Relaxed structures from a DFT study of an O vacancy near the interface of SiO2 on the polar faces of 4H-SiC

They can include metastable forms and reference structures, such as a clean host or a free molecule. Learned potentials proposed many of the starting structures, and made any amorphous part.

A reaction's end (C91H10O62Si120), relaxed in r2SCAN:
283
Lattice="11.0972 0 0 -0.4268 11.089 0 -0.8096 0.6209 25.9901" pbc="T T T"
C 4.079 4.624 0.503
C 3.186 7.614 0.617
C 7.977 1.031 0.735
C 4.949 1.624 0.651
C 0.991 5.289 0.724
C 6.174 6.854 0.698
C 8.291 9.021 0.693
C 10.867 0.104 0.756
C 1.903 2.373 0.755
C 10.031 3.041 0.78
C 7.049 3.88 0.774
C 9.204 6.058 0.798
C 0.2 8.28 0.795
C 5.32 9.807 0.776
C 2.335 10.55 0.751
Si 3.642 2.889 1.232
Si 2.771 5.843 1.166
Si 6.612 2.166 1.348
Si 5.755 5.121 1.292
Si 7.872 7.313 1.341
Si 4.892 8.076 1.326
Si 1.912 8.809 1.334
Si 7.049 10.312 1.267
Si 1.476 0.652 1.373
Si 0.622 3.569 1.38
Si 8.755 4.31 1.381
Si -0.208 6.576 1.427
Si 9.999 9.492 1.369
Si 4.049 11.033 1.359
Si 9.649 1.356 1.491
C 2.765 5.836 3.123
C 6.608 2.144 3.235
C 3.633 2.891 3.161
C 5.742 5.105 3.193
C 7.891 7.312 3.227
C 4.891 8.065 3.212
C 1.919 8.798 3.226
C 7.047 10.305 3.188
C 4.048 11.028 3.239
C 1.482 0.661 3.256
C 9.616 1.381 3.327
C 0.632 3.602 3.26
C 8.75 4.351 3.256
C -0.207 6.565 3.282
C 10.013 9.515 3.253
Si 5.323 3.38 3.841
Si 2.354 4.119 3.819
Si 4.462 6.335 3.821
Si 1.51 7.066 3.847
Si 6.605 8.564 3.832
Si 6.184 0.422 3.859
Si 3.197 1.172 3.854
Si 0.223 1.888 3.918
Si 8.312 2.627 3.887
Si 10.459 4.838 3.888
Si 7.452 5.588 3.851
Si 9.595 7.798 3.884
Si 3.619 9.3 3.862
Si 0.632 10.02 3.876
Si 8.739 10.744 3.896
C 5.323 3.377 5.744
C 2.353 4.122 5.734
C 7.453 5.592 5.745
C 4.464 6.34 5.728
C 1.503 7.07 5.746
C 6.6 8.562 5.734
C 6.18 0.413 5.754
C 3.194 1.168 5.759
C 0.211 1.893 5.795
C 8.307 2.628 5.77
C 10.453 4.846 5.769
C 9.595 7.804 5.769
C 3.617 9.3 5.759
C 0.631 10.026 5.774
C 8.734 10.751 5.779
Si 1.491 0.665 6.406
Si 9.588 1.392 6.389
Si 6.596 2.134 6.379
Si 3.622 2.889 6.388
Si 0.649 3.625 6.383
Si 8.738 4.358 6.375
Si 5.739 5.108 6.362
Si 2.772 5.841 6.383
Si -0.207 6.575 6.373
Si 7.874 7.325 6.364
Si 4.894 8.064 6.372
Si 1.917 8.795 6.391
Si 10.019 9.529 6.401
Si 7.025 10.274 6.397
Si 4.046 11.022 6.392
C 5.733 5.112 8.247
C 7.869 7.335 8.242
C 1.486 0.671 8.297
C 9.583 1.392 8.264
C 6.588 2.127 8.264
C 3.62 2.885 8.289
C 0.651 3.629 8.263
C 8.738 4.358 8.254
C 2.765 5.843 8.283
C -0.206 6.583 8.251
C 4.893 8.066 8.27
C 1.913 8.798 8.283
C 10.017 9.537 8.288
C 7.021 10.281 8.291
C 4.041 11.021 8.291
Si 6.998 3.858 8.844
Si 9.168 6.117 8.833
Si 7.88 0.919 8.925
Si 4.889 1.652 8.945
Si 1.916 2.402 8.932
Si 10.046 3.108 8.859
Si 4.039 4.609 8.922
Si 1.059 5.348 8.917
Si 6.17 6.833 8.893
Si 3.194 7.567 8.922
Si 0.203 8.303 8.909
Si 8.3 9.05 8.914
Si 5.315 9.787 8.929
Si 2.338 10.524 8.923
Si -0.658 11.268 8.917
C 10.056 3.099 10.722
C 6.986 3.85 10.696
C 9.163 6.125 10.683
C 7.881 0.927 10.84
C 1.91 2.413 10.843
C 4.039 4.612 10.83
C 1.054 5.347 10.831
C 6.168 6.834 10.791
C 3.195 7.571 10.829
C 0.194 8.3 10.801
C 8.294 9.055 10.814
C 5.312 9.79 10.837
C 2.33 10.527 10.814
C -0.665 11.279 10.812
C 4.883 1.653 10.876
Si 8.734 4.359 11.11
Si 1.476 0.679 11.425
Si 5.771 5.095 11.395
Si -0.257 6.566 11.409
Si 7.882 7.306 11.401
Si 1.898 8.802 11.431
Si 10.014 9.548 11.412
Si 9.589 1.431 11.468
Si 6.606 2.166 11.467
Si 3.605 2.903 11.51
Si 0.607 3.627 11.474
Si 2.767 5.847 11.466
Si 4.904 8.066 11.472
Si 7.016 10.29 11.47
Si 4.024 11.002 11.495
C 8.737 4.344 12.833
C 1.477 0.682 13.285
C 5.81 5.086 13.272
C -0.289 6.539 13.31
C 7.896 7.281 13.298
C 1.876 8.798 13.306
C 10.013 9.566 13.283
C 6.615 2.182 13.405
C 0.566 3.635 13.44
C 2.785 5.863 13.376
C 4.919 8.064 13.413
C 7.008 10.298 13.373
C 4.014 10.985 13.419
C 9.582 1.461 13.45
C 3.587 2.922 13.474
Si 7.626 5.446 13.8
Si 8.346 2.889 13.897
Si 10.183 4.803 13.87
Si 4.559 6.31 13.929
Si 1.417 7.074 13.911
Si 9.592 7.821 13.864
Si 0.617 10.047 13.902
Si 6.144 0.449 14.028
Si 3.164 1.152 13.984
Si 0.225 1.877 14.01
Si 5.349 3.423 13.978
Si 6.659 8.536 13.987
Si 3.555 9.219 14.045
Si 8.726 10.787 13.957
Si 2.262 4.196 14.061
C 8.675 4.428 15.15
H 1.252 7.142 15.357
O 9.537 7.948 15.496
O 5.925 0.526 15.646
O 2.964 1.04 15.626
O 5.519 3.644 15.612
O 4.835 6.198 15.556
O 6.987 8.573 15.622
O 0.682 10.208 15.551
O 8.742 10.524 15.589
O 0.431 1.65 15.671
O 2.078 4.454 15.689
O 3.334 8.944 15.664
Si 1.533 0.541 16.241
H 8.636 4.474 16.233
Si 8.489 9.012 16.153
Si 5.247 4.959 16.526
H -0.078 3.87 16.587
H 10.375 1.709 17.091
H -0.506 4.234 17.066
Si 2.46 5.131 17.122
O 2.429 6.745 17.087
Si 3.086 8.231 17.116
Si 6.068 0.825 17.24
O 7.403 1.754 17.335
O 3.958 4.626 17.436
O 6.352 5.309 17.647
O 8.762 8.949 17.719
O 4.545 8.113 17.786
O 1.235 11.498 17.841
O 9.979 1.455 17.935
O 5.91 10.425 17.898
O 2.116 9.105 18.077
Si 8.584 2.104 18.38
O 1.623 4.569 18.381
O 8.729 3.727 18.494
O 8.958 6.448 18.694
Si 5.543 9.03 18.654
Si 4.723 2.086 18.899
Si 8.395 7.956 18.939
O 6.785 8.068 19.04
Si 1.484 10.314 18.952
O 3.158 2.542 19.143
Si 5.962 4.948 19.228
O 5.641 3.365 19.257
Si 8.755 5.025 19.468
Si 2.046 3.613 19.634
O 0.065 9.989 19.639
O 8.173 1.405 19.781
H 4.884 5.777 19.756
O 4.799 9.419 20.027
O 5.074 1.026 20.074
O 7.287 5.155 20.146
O 0.68 2.902 20.166
O 2.504 10.669 20.181
O 9.065 8.532 20.279
O 9.915 4.787 20.56
Si 4.077 10.721 20.632
Si -0.989 9.639 20.814
O 2.566 4.546 20.893
Si -0.401 3.524 21.226
Si 8.711 1.13 21.272
O 9.258 10.92 21.322
O 9.626 2.413 21.675
O 1.12 6.631 21.719
O -0.179 8.963 22.045
Si 1.734 5.182 22.145
O 7.394 0.952 22.224
O 4.537 10.739 22.183
O 0.49 4.152 22.447
Si 0.257 7.573 22.722
Si 5.656 11.535 23.058
O 10.023 6.74 23.174
O 2.57 5.478 23.501
O 5.26 1.563 23.855
O 1.194 7.87 24.016
O 8.852 4.448 24.097
O 4.151 3.687 24.236
O 9.78 2.023 24.305
O 5.106 5.981 24.313
O 3.968 8.181 24.264
O 6.709 8.225 24.284
O 2.394 10.097 24.323
O 8.729 10.368 24.33
O 6.176 10.622 24.273
O 0.019 11.236 24.326
O 2.653 1.568 24.363
Si 9.625 5.858 24.462
Si 3.708 5.161 24.609
Si 4.102 2.192 24.759
Si 5.346 7.503 24.82
Si 2.466 8.543 24.754
Si 7.336 9.66 24.828
Si 1.519 11.308 24.897
Si 9.651 11.62 24.881
Si 8.817 3.111 25.042
O 7.468 2.126 25.326
O -0.063 5.644 25.284
O 8.594 6.762 25.34
H 1.012 3.007 25.65
H 6.269 4.487 25.67
H -0.631 8.854 25.689
H 4.479 10.441 25.673

A reaction's end (C91H10O62Si120), relaxed in r2SCAN:
283
Lattice="11.0972 0 0 -0.4268 11.089 0 -0.8096 0.6209 25.9901" pbc="T T T"
C 4.062 4.635 0.494
C 4.932 1.633 0.648
C 3.17 7.623 0.615
C 7.96 1.04 0.734
C 0.975 5.298 0.722
C 6.158 6.863 0.695
C 8.273 9.032 0.688
C 2.319 10.559 0.749
C 10.851 0.113 0.754
C 1.887 2.381 0.753
C 10.014 3.049 0.779
C 7.033 3.889 0.772
C 9.188 6.067 0.796
C 0.183 8.289 0.793
C 5.304 9.817 0.773
Si 3.626 2.899 1.227
Si 2.755 5.852 1.163
Si 6.596 2.175 1.346
Si 5.738 5.13 1.287
Si 7.855 7.323 1.337
Si 4.876 8.085 1.323
Si 1.896 8.817 1.333
Si 7.032 10.322 1.265
Si 1.46 0.66 1.371
Si 0.606 3.577 1.379
Si 8.739 4.318 1.379
Si -0.224 6.585 1.425
Si 9.982 9.501 1.366
Si 4.033 11.042 1.357
Si 9.633 1.364 1.49
C 2.749 5.845 3.121
C 6.592 2.153 3.233
C 3.618 2.9 3.158
C 5.726 5.113 3.19
C 7.875 7.321 3.224
C 4.875 8.074 3.21
C 1.903 8.806 3.224
C 7.031 10.313 3.187
C 4.032 11.037 3.237
C 1.466 0.67 3.254
C 9.6 1.39 3.326
C 0.616 3.61 3.258
C 8.734 4.359 3.254
C -0.223 6.573 3.281
C 9.997 9.523 3.251
Si 5.307 3.389 3.839
Si 2.338 4.128 3.817
Si 7.436 5.597 3.848
Si 4.446 6.343 3.819
Si 1.494 7.074 3.846
Si 6.589 8.573 3.83
Si 6.168 0.431 3.858
Si 3.182 1.181 3.852
Si 0.208 1.897 3.917
Si 8.296 2.636 3.886
Si 10.443 4.846 3.886
Si 9.579 7.806 3.882
Si 3.603 9.308 3.861
Si 0.616 10.028 3.874
Si 8.723 10.753 3.894
C 5.308 3.385 5.742
C 2.338 4.13 5.732
C 7.437 5.601 5.743
C 4.449 6.348 5.726
C 1.488 7.078 5.745
C 6.585 8.57 5.733
C 6.164 0.422 5.753
C 3.179 1.177 5.758
C 0.195 1.901 5.793
C 8.292 2.637 5.768
C 10.437 4.854 5.767
C 9.579 7.812 5.767
C 3.602 9.308 5.758
C 0.615 10.034 5.772
C 8.718 10.759 5.777
Si 1.476 0.673 6.404
Si 9.572 1.401 6.388
Si 6.58 2.143 6.379
Si 3.607 2.897 6.387
Si 0.634 3.634 6.381
Si 8.722 4.367 6.373
Si 5.724 5.116 6.361
Si 2.757 5.849 6.381
Si -0.222 6.583 6.371
Si 7.859 7.333 6.363
Si 4.879 8.072 6.371
Si 1.901 8.803 6.389
Si 10.003 9.537 6.399
Si 7.009 10.283 6.396
Si 4.031 11.031 6.391
C 5.719 5.12 8.247
C -0.222 6.59 8.249
C 7.853 7.343 8.242
C 1.471 0.678 8.295
C 9.568 1.4 8.262
C 6.573 2.135 8.264
C 3.606 2.894 8.289
C 0.636 3.637 8.261
C 8.722 4.367 8.252
C 2.751 5.85 8.282
C 4.878 8.074 8.27
C 1.898 8.806 8.283
C 10.001 9.544 8.286
C 7.005 10.289 8.291
C 4.026 11.029 8.291
Si 6.983 3.866 8.845
Si 9.152 6.124 8.834
Si 7.864 0.927 8.924
Si 4.875 1.66 8.947
Si 1.901 2.41 8.929
Si 10.03 3.117 8.856
Si 4.025 4.618 8.922
Si 1.044 5.356 8.915
Si 6.155 6.841 8.895
Si 3.18 7.575 8.921
Si 0.187 8.311 8.906
Si 8.284 9.057 8.914
Si 5.3 9.795 8.931
Si 2.324 10.532 8.923
Si -0.673 11.276 8.914
C 10.039 3.108 10.719
C 6.972 3.857 10.699
C 9.148 6.133 10.684
C 7.865 0.934 10.839
C 1.897 2.421 10.838
C 4.027 4.62 10.832
C 1.04 5.356 10.827
C 6.154 6.842 10.794
C 3.181 7.579 10.829
C 0.178 8.308 10.796
C 8.277 9.062 10.814
C 5.296 9.798 10.841
C 2.316 10.536 10.815
C -0.68 11.287 10.807
C 4.87 1.66 10.88
Si 8.719 4.367 11.115
Si 1.46 0.688 11.419
Si 5.759 5.104 11.4
Si -0.271 6.574 11.407
Si 7.867 7.313 11.404
Si 1.882 8.809 11.426
Si 9.998 9.556 11.407
Si 9.574 1.439 11.463
Si 6.593 2.173 11.472
Si 3.591 2.911 11.509
Si 0.593 3.635 11.466
Si 2.753 5.856 11.466
Si 4.889 8.073 11.476
Si 7 10.298 11.472
Si 4.01 11.01 11.502
C 8.724 4.352 12.839
C 1.459 0.692 13.279
C 5.802 5.094 13.281
C -0.301 6.547 13.309
C 7.883 7.288 13.303
C 1.857 8.805 13.299
C 9.996 9.574 13.276
C 9.567 1.468 13.441
C 6.605 2.189 13.411
C 0.554 3.641 13.423
C 2.772 5.871 13.376
C 4.905 8.071 13.42
C 6.992 10.307 13.376
C 3.998 10.992 13.436
C 3.574 2.931 13.473
Si 7.623 5.454 13.814
Si 8.341 2.895 13.902
Si 10.181 4.808 13.866
Si 4.545 6.316 13.936
Si 1.403 7.082 13.911
Si 9.581 7.83 13.863
Si 0.599 10.056 13.891
Si 6.133 0.459 14.044
Si 3.14 1.163 13.981
Si 0.205 1.89 14
Si 5.337 3.429 13.98
Si 6.647 8.545 13.994
Si 3.531 9.218 14.045
Si 8.713 10.796 13.952
Si 2.243 4.202 14.052
C 8.707 4.425 15.164
H 1.237 7.146 15.358
O 9.528 7.964 15.494
O 0.651 10.222 15.538
O 2.913 1.066 15.622
O 5.507 3.647 15.614
O 4.812 6.198 15.564
O 6.981 8.588 15.629
O 8.735 10.541 15.584
O 5.935 0.544 15.668
O 0.393 1.673 15.664
O 2.026 4.453 15.675
O 3.273 8.912 15.653
Si 1.48 0.555 16.236
H 8.688 4.466 16.25
Si 8.486 9.031 16.153
Si 5.222 4.956 16.532
H 3.54 10.898 16.95
H 10.409 1.745 17.093
Si 2.428 5.107 17.11
O 2.433 6.72 17.101
Si 3.038 8.226 17.125
Si 6.138 0.868 17.259
O 7.473 1.8 17.294
O 3.929 4.603 17.429
O 6.332 5.312 17.645
O 8.776 8.979 17.718
H 3.67 10.746 17.661
O 4.513 8.208 17.776
O 1.176 11.478 17.832
O 10.031 1.499 17.949
O 6.034 10.469 17.925
O 1.995 9.034 18.075
O 1.555 4.508 18.329
Si 8.63 2.151 18.366
O 8.781 3.773 18.452
Si 5.571 9.072 18.632
O 8.996 6.485 18.681
Si 4.754 2.126 18.902
Si 8.397 7.978 18.928
Si 1.437 10.29 18.939
O 6.781 8.055 18.986
O 3.17 2.554 19.124
Si 5.984 4.984 19.24
O 5.645 3.407 19.315
Si 8.798 5.057 19.442
Si 2.03 3.602 19.608
O 0.031 10.009 19.665
O 8.183 1.468 19.766
H 4.917 5.829 19.768
O 4.843 9.454 20.017
O 5.056 1.042 20.068
O 7.331 5.187 20.124
O 2.506 10.641 20.132
O 0.687 2.877 20.18
O 9.021 8.559 20.288
O 9.948 4.799 20.541
Si 4.069 10.73 20.614
O 2.539 4.581 20.841
Si 10.069 9.659 20.832
Si -0.393 3.529 21.223
Si 8.691 1.167 21.265
O 9.223 10.946 21.328
O 9.616 2.439 21.683
O 1.102 6.655 21.708
Si 1.729 5.206 22.116
O -0.222 8.976 22.061
O 7.363 0.984 22.201
O 4.508 10.755 22.173
O 0.499 4.165 22.438
Si 0.236 7.583 22.721
Si 5.634 11.55 23.043
O 10.008 6.739 23.17
O 2.578 5.499 23.465
O 5.242 1.572 23.852
O 1.176 7.877 24.014
O 8.835 4.455 24.096
O 4.128 3.695 24.23
O 6.164 10.632 24.25
O 9.764 2.032 24.304
O 5.097 5.988 24.311
O 3.95 8.185 24.262
O 6.693 8.235 24.282
O 2.377 10.104 24.321
O 8.714 10.377 24.328
O 0.003 11.243 24.324
O 2.636 1.575 24.361
Si 9.61 5.863 24.461
Si 3.694 5.174 24.595
Si 4.085 2.2 24.756
Si 5.331 7.511 24.818
Si 2.448 8.549 24.752
Si 7.318 9.672 24.821
Si 1.503 11.315 24.895
Si 9.636 11.628 24.879
Si 8.8 3.119 25.041
O 7.451 2.134 25.325
O -0.077 5.65 25.282
O 8.58 6.77 25.338
H 0.994 3.015 25.648
H 6.253 4.495 25.668
H -0.647 8.863 25.687
H 4.464 10.45 25.669

A reaction's end (C91H10O62Si120), relaxed in r2SCAN:
283
Lattice="11.0972 0 0 -0.4268 11.089 0 -0.8096 0.6209 25.9901" pbc="T T T"
C 4.05 4.636 0.503
C 4.917 1.641 0.649
C 3.166 7.627 0.624
C 7.955 1.04 0.728
C 0.964 5.303 0.721
C 6.148 6.862 0.693
C 8.261 9.03 0.681
C 10.842 0.111 0.758
C 1.877 2.383 0.755
C 10.006 3.054 0.782
C 7.026 3.889 0.768
C 9.173 6.067 0.816
C 0.174 8.289 0.795
C 5.297 9.819 0.775
C 2.31 10.559 0.751
Si 3.614 2.901 1.235
Si 2.747 5.855 1.166
Si 6.588 2.175 1.337
Si 5.73 5.129 1.286
Si 7.844 7.323 1.341
Si 4.872 8.087 1.326
Si 1.888 8.818 1.336
Si 7.026 10.322 1.265
Si 1.452 0.661 1.372
Si 0.599 3.58 1.378
Si 8.73 4.317 1.387
Si -0.233 6.586 1.429
Si 9.972 9.498 1.364
Si 4.025 11.044 1.355
Si 9.626 1.365 1.489
C 2.747 5.843 3.121
C 6.591 2.15 3.226
C 3.615 2.899 3.16
C 5.725 5.11 3.187
C 7.871 7.319 3.225
C 4.875 8.072 3.21
C 1.901 8.804 3.225
C 9.994 9.519 3.248
C 7.031 10.311 3.185
C 4.031 11.035 3.234
C 1.465 0.667 3.252
C 9.599 1.387 3.324
C 0.616 3.609 3.257
C 8.731 4.354 3.258
C -0.224 6.571 3.283
Si 5.307 3.386 3.836
Si 2.337 4.126 3.817
Si 7.435 5.594 3.847
Si 4.446 6.34 3.817
Si 1.494 7.071 3.845
Si 6.589 8.57 3.83
Si 6.168 0.428 3.853
Si 3.181 1.177 3.851
Si 0.208 1.894 3.914
Si 8.295 2.631 3.884
Si 10.442 4.843 3.886
Si 9.578 7.803 3.88
Si 3.604 9.306 3.858
Si 0.615 10.025 3.871
Si 8.724 10.75 3.891
C 6.171 0.416 5.747
C 5.314 3.379 5.737
C 2.344 4.124 5.73
C 7.442 5.594 5.739
C 4.455 6.341 5.722
C 1.495 7.072 5.742
C 6.591 8.564 5.73
C 3.185 1.171 5.754
C 0.202 1.895 5.789
C 8.297 2.629 5.765
C 10.444 4.848 5.765
C 9.586 7.805 5.763
C 3.609 9.302 5.754
C 0.623 10.028 5.767
C 8.725 10.753 5.772
Si 1.483 0.667 6.399
Si 9.581 1.393 6.381
Si 6.587 2.136 6.373
Si 3.614 2.892 6.382
Si 0.641 3.627 6.377
Si 8.729 4.359 6.368
Si 5.731 5.109 6.356
Si 2.765 5.843 6.378
Si -0.214 6.577 6.367
Si 7.866 7.325 6.357
Si 4.886 8.065 6.366
Si 1.909 8.797 6.385
Si 10.013 9.53 6.392
Si 7.017 10.276 6.39
Si 4.038 11.025 6.385
C 8.735 4.356 8.245
C 5.731 5.111 8.241
C -0.206 6.581 8.243
C 7.867 7.329 8.233
C 1.485 0.669 8.289
C 9.582 1.39 8.254
C 6.585 2.127 8.257
C 3.618 2.885 8.283
C 0.649 3.627 8.256
C 2.765 5.841 8.277
C 4.892 8.063 8.263
C 1.914 8.797 8.276
C 10.019 9.534 8.276
C 7.02 10.278 8.282
C 4.04 11.021 8.283
Si 10.044 3.105 8.85
Si 6.998 3.858 8.838
Si 9.169 6.111 8.825
Si 7.879 0.918 8.912
Si 4.888 1.652 8.939
Si 1.916 2.401 8.924
Si 4.04 4.608 8.918
Si 1.06 5.346 8.909
Si 6.17 6.83 8.888
Si 3.195 7.565 8.916
Si 0.205 8.3 8.899
Si 8.306 9.042 8.895
Si 5.314 9.783 8.919
Si 2.339 10.523 8.916
Si -0.658 11.265 8.906
C 10.058 3.093 10.712
C 6.992 3.85 10.69
C 9.173 6.114 10.673
C 7.884 0.922 10.822
C 1.916 2.409 10.831
C 4.047 4.609 10.828
C 1.063 5.341 10.819
C 6.175 6.827 10.787
C 3.202 7.567 10.824
C 0.206 8.293 10.79
C 8.312 9.038 10.785
C 5.318 9.782 10.825
C 2.339 10.525 10.808
C -0.658 11.272 10.799
C 4.887 1.651 10.87
Si 8.74 4.352 11.108
Si 1.482 0.675 11.414
Si 5.779 5.092 11.401
Si -0.246 6.558 11.397
Si 7.894 7.294 11.386
Si 1.908 8.799 11.425
Si 10.026 9.539 11.396
Si 7.039 10.269 11.424
Si 9.593 1.422 11.453
Si 6.612 2.167 11.453
Si 3.608 2.902 11.506
Si 0.612 3.621 11.457
Si 2.774 5.844 11.461
Si 4.911 8.058 11.468
Si 4.034 10.999 11.487
C 8.747 4.335 12.834
C 1.49 0.678 13.273
C 5.824 5.079 13.289
C -0.271 6.529 13.298
C 7.917 7.262 13.279
C 1.895 8.8 13.302
C 10.035 9.552 13.265
C 7.051 10.259 13.295
C 9.591 1.444 13.432
C 6.625 2.18 13.388
C 0.572 3.626 13.41
C 2.795 5.861 13.37
C 4.932 8.052 13.413
C 4.041 10.986 13.423
C 3.588 2.925 13.472
Si 7.647 5.435 13.809
Si 9.612 7.808 13.847
Si 6.221 0.41 13.933
Si 8.364 2.873 13.886
Si 10.205 4.791 13.858
Si 4.566 6.299 13.947
Si 1.431 7.075 13.901
Si 0.631 10.046 13.894
Si 8.745 10.761 13.933
Si 3.174 1.153 13.976
Si 0.23 1.876 13.99
Si 5.349 3.414 13.986
Si 6.682 8.517 13.957
Si 3.575 9.218 14.042
Si 2.248 4.202 14.053
C 8.73 4.402 15.16
H 1.261 7.158 15.345
O 9.559 7.926 15.476
O 0.681 10.228 15.54
O 5.906 11.435 15.534
O 2.955 1.056 15.614
O 5.464 3.63 15.628
O 4.798 6.167 15.582
O 7.011 8.532 15.587
O 8.757 10.488 15.563
O 0.414 1.677 15.653
O 1.973 4.507 15.668
O 3.356 8.958 15.664
Si 8.503 8.98 16.139
Si 1.514 0.571 16.225
H 8.715 4.446 16.248
Si 5.147 4.916 16.572
H 10.158 1.786 16.982
Si 6.209 0.456 17.125
Si 2.339 5.18 17.108
O 2.399 6.796 17.104
Si 3.086 8.271 17.126
H 4.782 0.443 17.414
O 3.817 4.644 17.453
O 7.056 1.775 17.558
H 4.618 2.418 17.714
O 6.208 5.236 17.745
O 8.796 8.888 17.701
O 1.616 0.458 17.828
O 9.714 1.48 17.783
O 4.549 8.169 17.805
O 6.365 10.198 17.826
O 2.1 9.154 18.057
O 1.427 4.618 18.322
Si 8.394 2.132 18.413
O 8.579 3.744 18.585
Si 5.656 8.986 18.643
O 8.972 6.428 18.703
Si 8.431 7.938 18.949
Si 1.481 10.37 18.933
Si 4.437 2.505 19.141
O 6.814 7.956 19.09
O 2.849 2.616 19.438
Si 5.796 5.202 19.363
Si 8.624 5.068 19.525
Si 1.767 3.77 19.679
H 4.831 6.232 19.727
O 0.084 10.055 19.674
O 8.141 1.418 19.834
O 5.228 3.749 19.78
O 5.037 1.177 19.854
O 4.928 9.607 19.934
O 2.541 10.727 20.119
O 0.406 3.068 20.193
O 7.178 5.329 20.195
O 9.09 8.576 20.268
Si 4.116 10.875 20.502
O 9.693 4.883 20.713
Si -1 9.709 20.824
O 2.341 4.733 20.873
Si 8.671 1.172 21.321
Si -0.586 3.642 21.344
O 9.242 10.983 21.333
O 9.505 2.479 21.787
O 1.01 6.75 21.774
O -0.241 9.072 22.105
O 4.508 10.914 22.07
Si 1.599 5.299 22.197
O 7.365 0.992 22.271
O 0.363 4.264 22.526
Si 0.164 7.681 22.786
Si 5.609 11.581 23.058
O 9.936 6.834 23.221
O 2.503 5.548 23.517
O 5.229 1.585 23.901
O 8.829 4.464 24.095
O 1.117 7.942 24.075
O 4.053 3.703 24.208
O 6.096 10.592 24.228
O 9.796 2.049 24.331
O 5.064 5.982 24.309
O 3.929 8.179 24.26
O 6.678 8.224 24.277
O 2.398 10.123 24.329
O 8.668 10.41 24.321
O -0.014 11.213 24.336
O 2.602 1.583 24.364
Si 9.579 5.884 24.472
Si 3.653 5.184 24.604
Si 4.045 2.217 24.763
Si 5.313 7.505 24.815
Si 2.438 8.568 24.767
Si 7.285 9.674 24.811
Si 1.489 11.313 24.898
Si 9.624 11.63 24.886
Si 8.805 3.126 25.044
O 7.465 2.123 25.318
O -0.101 5.667 25.281
O 8.535 6.759 25.359
H 0.989 3.016 25.649
H 6.252 4.5 25.663
H -0.652 8.86 25.69
H 4.458 10.452 25.672
